Relaxed point defects in SbSr3Br3 (Pm-3m)

Each is one defect in a periodic cell, named by the atoms that it adds and removes. Nearby atoms may have rearranged, and its site needn't be the most stable one. Unless it was free, the lattice is the bulk crystal's, which may come from another functional.

Se in place of one Br atom (Br23Sb8SeSr24, charge +1), relaxed in r2SCAN:
56
Lattice="12.8619 0 0 0 12.8619 0 0 0 12.8619" pbc="T T T"
Sb 6.431 6.52 0.011
Sr 9.619 6.568 0
Sr 0.049 9.658 0.039
Sr 6.34 9.728 0.048
Br 9.71 9.786 0.034
Sb 6.334 0.086 0.087
Sr 9.485 0.102 0.104
Sb 12.764 0.118 0.121
Br 3.156 9.734 0.056
Sr 3.153 0.303 0.304
Se 0.854 1.862 1.86
Br 6.378 3.231 3.23
Br 3.173 6.363 3.193
Sr 6.428 6.442 3.221
Br 9.685 6.389 3.206
Sr 0.003 6.482 3.192
Br 0.011 9.495 3.245
Br 9.604 -0.001 3.305
Br 6.498 9.643 3.26
Sr 6.397 12.845 3.307
Br 3.302 12.372 3.39
Sr 12.685 12.463 3.397
Br 3.172 3.194 6.36
Sr 6.428 3.221 6.44
Br 9.685 3.207 6.385
Sr 3.222 6.416 6.415
Sb 6.43 6.44 6.439
Sr 9.636 6.429 6.427
Sb 12.858 6.392 6.391
Sb 6.431 0.012 6.521
Sr 0.003 3.193 6.477
Sr 0.005 9.615 6.541
Br 3.182 9.616 6.531
Br 9.676 9.647 6.472
Sr 6.423 9.657 6.477
Sr 3.223 12.829 6.493
Sb 12.849 12.854 6.493
Sr 9.618 0 6.57
Br 0.007 3.246 9.491
Br 6.501 3.26 9.642
Sr 0.005 6.542 9.614
Br 3.182 6.531 9.615
Br 9.677 6.474 9.646
Sr 0.05 0.043 9.658
Sr 6.342 0.049 9.729
Br 3.156 0.059 9.736
Sr 6.424 6.478 9.656
Br 6.415 9.695 9.695
Br 12.834 9.748 9.746
Br 9.709 0.034 9.787
Br 3.303 3.388 12.365
Sr 12.686 3.397 12.458
Sr 6.397 3.306 12.842
Sr 3.223 6.491 12.828
Br 9.606 3.303 12.859
Sb 12.85 6.493 12.854

Se in place of one Br atom (Br47Sb16SeSr48, charge -1), relaxed in r2SCAN:
112
Lattice="12.8619 12.8619 0 12.8619 0 -12.8619 0 12.8619 -12.8619" pbc="T T T"
Sr 12.862 13.059 -22.509
Se 12.864 16.076 -22.509
Sr 19.291 19.293 -22.509
Br 22.465 25.671 -22.508
Sr 12.861 16.076 -19.492
Sr 12.862 9.652 -19.312
Sb 12.861 12.846 -19.277
Sr 9.653 12.873 -19.305
Sr 16.07 12.874 -19.306
Sr 19.291 16.077 -19.292
Sr 16.071 19.28 -19.306
Sb 19.298 19.294 -19.292
Sr 22.513 19.296 -19.289
Br 16.088 22.514 -19.29
Sr 19.293 22.508 -19.294
Br 22.498 22.502 -19.29
Br 9.603 16.077 -19.242
Br 16.121 16.077 -19.244
Sr 12.862 6.411 -16.071
Br 6.431 9.646 -16.078
Br 12.862 9.646 -16.077
Br 3.226 12.858 -16.083
Sr 6.431 12.863 -16.078
Br 9.636 12.858 -16.072
Sr 12.862 12.881 -16.084
Br 16.088 12.859 -16.072
Sr 19.293 12.863 -16.078
Br 12.862 16.077 -16.069
Br 19.293 16.077 -16.078
Sr 12.862 19.273 -16.084
Br 16.088 19.295 -16.073
Sr 19.293 19.291 -16.078
Br 22.498 19.294 -16.083
Sb 12.862 6.446 -12.878
Sr 16.071 6.419 -12.85
Br 3.226 9.64 -12.867
Sr 6.431 9.646 -12.861
Sr 19.293 9.646 -12.861
Br 9.636 9.651 -12.865
Br 16.088 9.652 -12.866
Sb 6.436 12.86 -12.863
Sr 9.651 12.857 -12.866
Sb 12.862 12.862 -12.862
Sr 16.073 12.858 -12.866
Sb 19.288 12.86 -12.863
Sr 6.43 16.077 -12.863
Br 9.646 16.077 -12.863
Sr 12.862 16.077 -12.878
Br 16.078 16.077 -12.864
Sr 19.295 16.077 -12.863
Br 22.465 16.077 -12.911
Sb 6.436 19.294 -12.863
Sr 9.651 19.296 -12.866
Sb 12.862 19.292 -12.862
Sr 16.073 19.296 -12.867
Sb 19.288 19.294 -12.863
Sr 9.654 6.417 -12.849
Sr 12.862 9.64 -12.843
Sr 3.209 12.873 -12.85
Sr 22.515 12.874 -12.849
Sr 12.862 22.514 -12.843
Sr 12.864 3.215 -12.664
Sr 12.863 6.232 -9.647
Br 3.216 6.431 -9.647
Sr 6.433 6.431 -9.647
Br 9.604 6.48 -9.647
Br 16.121 6.484 -9.647
Br 6.432 9.646 -9.647
Br 19.293 9.646 -9.647
Br 12.862 9.655 -9.647
Br 3.259 12.807 -9.647
Sr 12.862 12.846 -9.647
Sr 6.429 12.86 -9.646
Br 9.646 12.86 -9.647
Br 16.078 12.86 -9.647
Sr 19.294 12.86 -9.647
Br 6.466 16.077 -9.647
Br 12.862 16.077 -9.647
Br 19.257 16.077 -9.646
Br 9.645 19.293 -9.647
Sr 12.862 19.308 -9.647
Br 12.861 22.499 -9.647
Sr 12.862 9.639 -6.451
Br 3.216 3.215 -6.43
Sr 6.432 3.215 -6.43
Sb 0 6.431 -6.431
Sr 3.211 6.435 -6.427
Sb 6.426 6.432 -6.43
Sr 9.653 6.418 -6.444
Sb 12.862 6.445 -6.417
Br 3.226 9.641 -6.427
Sr 6.431 9.646 -6.432
Br 9.636 9.651 -6.428
Sb 6.436 12.86 -6.43
Sr 9.651 12.857 -6.427
Sb 12.862 12.862 -6.431
Sr 16.073 12.858 -6.427
Sb 19.288 12.86 -6.43
Br 9.646 16.077 -6.43
Sr 12.862 16.077 -6.416
Br 6.431 3.215 -3.216
Br 3.226 6.434 -3.221
Sr 6.431 6.429 -3.216
Br 9.636 6.433 -3.211
Br 6.431 9.646 -3.216
Br 12.862 9.646 -3.216
Br 9.636 12.859 -3.221
Sr 12.862 12.881 -3.209
Br 12.862 16.077 -3.225
Br 3.259 3.215 -0.052
Br 9.636 9.64 -0.003
Sb 12.862 12.846 -0.016
